Relaxed point defects in GeNi2O4 (Fd-3m)

Each is one defect in a periodic cell, named by the atoms that it adds and removes. Nearby atoms may have rearranged, and its site needn't be the most stable one. Unless it was free, the lattice is the bulk crystal's, which may come from another functional.

One O vacancy (Ge16Ni32O63), relaxed in r2SCAN+U:
111
Lattice="-8.2393 -8.2393 0 8.2393 0 -8.2393 0 -8.2393 8.2393" pbc="T T T"
Ge 5.15 -3.09 -7.211
Ge 1.145 -7.094 -7.093
Ni 0.003 -10.28 -6.186
Ni -2.039 -8.236 -6.186
O 0.002 -8.239 -6.185
Ni 4.109 -6.162 -6.161
Ni 2.08 -4.128 -6.161
O 4.115 -4.125 -6.173
O 6.172 -2.068 -6.18
Ni -2.053 -10.294 -4.118
O 0.008 -10.3 -4.117
O -2.06 -8.232 -4.117
Ni 0.003 -8.237 -4.139
O 2.07 -8.207 -4.136
O 0.032 -6.17 -4.136
Ni 2.08 -6.161 -4.127
O 4.115 -6.173 -4.124
O 2.067 -4.125 -4.125
Ni 4.131 -4.109 -4.108
O 6.185 -4.119 -4.119
O 4.121 -2.055 -4.118
Ge 1.031 -11.33 -3.091
Ge -3.09 -7.209 -3.091
Ge 5.15 -7.212 -3.089
Ge 1.029 -3.09 -3.089
Ni -2.053 -12.357 -2.054
O 0.008 -12.357 -2.06
Ni -4.119 -10.293 -2.053
O -2.056 -10.295 -2.055
O 2.061 -10.301 -2.062
O -4.117 -8.231 -2.06
O -0.001 -8.242 -2.061
Ni 2.057 -8.237 -2.064
O 4.116 -8.235 -2.067
O -2.061 -6.18 -2.062
Ni 0.002 -6.184 -2.064
O 2.068 -6.172 -2.071
O 6.172 -6.181 -2.067
Ni -2.057 -4.117 -2.058
O 0.005 -4.124 -2.067
O 4.121 -4.119 -2.054
O 2.059 -2.068 -2.067
Ni 0.003 -14.425 -2.04
Ni -6.185 -8.233 -2.04
Ge -1.028 -9.268 -1.028
Ge 3.093 -5.147 -1.026
Ni -2.039 -14.425 0.004
O 0.002 -14.425 0.001
O -2.06 -12.357 0.008
Ni 0.003 -12.379 0.004
O 2.07 -12.375 0.033
Ni -6.185 -10.28 0.007
O -4.117 -10.3 0.009
O -0.001 -10.301 -0.002
Ni 2.057 -10.303 0.003
O 4.116 -10.307 0.005
O -6.183 -8.237 0.003
Ni -4.14 -8.236 0.004
O -2.061 -8.241 -0.001
O 2.056 -8.239 0.001
Ni 4.119 -8.239 0
O 6.173 -8.244 -0.005
O -4.136 -6.17 0.032
Ni -2.063 -6.184 0.003
O 0.001 -6.184 0.001
O 4.119 -6.178 -0.003
O -2.067 -4.124 0.005
Ni -0.001 -4.12 0
O 2.062 -4.12 -0.003
O -0.005 -2.067 -0.004
Ge -3.09 -11.33 1.031
Ge 1.03 -7.21 1.03
O -2.058 -14.411 2.068
Ni -6.179 -12.357 2.06
O -4.117 -12.357 2.061
O 0.032 -12.375 2.07
O -6.171 -10.298 2.069
O -2.061 -10.301 2.06
Ni 0.002 -10.303 2.056
O 2.068 -10.31 2.068
O -4.136 -8.208 2.07
Ni -2.063 -8.237 2.056
O 0.001 -8.239 2.056
O 4.119 -8.243 2.062
O -2.071 -6.172 2.068
O 2.057 -6.183 2.057
Ni 4.121 -6.18 2.06
O -0.003 -4.121 2.062
Ge -1.023 -13.392 3.087
Ge -5.152 -9.263 3.088
Ge 3.093 -9.266 3.093
Ge -1.026 -5.147 3.093
Ni -6.179 -14.419 4.122
O -4.117 -14.418 4.122
O -6.178 -12.357 4.122
Ni -4.118 -12.358 4.122
O -2.049 -12.363 4.116
O -4.123 -10.289 4.116
Ni -2.057 -10.298 4.123
O 0.005 -10.307 4.116
O -2.067 -8.235 4.116
Ni 0 -8.239 4.12
O 2.062 -8.243 4.12
O -0.003 -6.178 4.119
O -6.171 -14.41 6.182
O -4.123 -12.363 6.19
Ni -4.117 -10.298 6.181
O -2.053 -10.293 6.186
O -0.005 -8.244 6.173
Ge -5.152 -13.392 7.216
Ge -1.021 -9.261 7.218
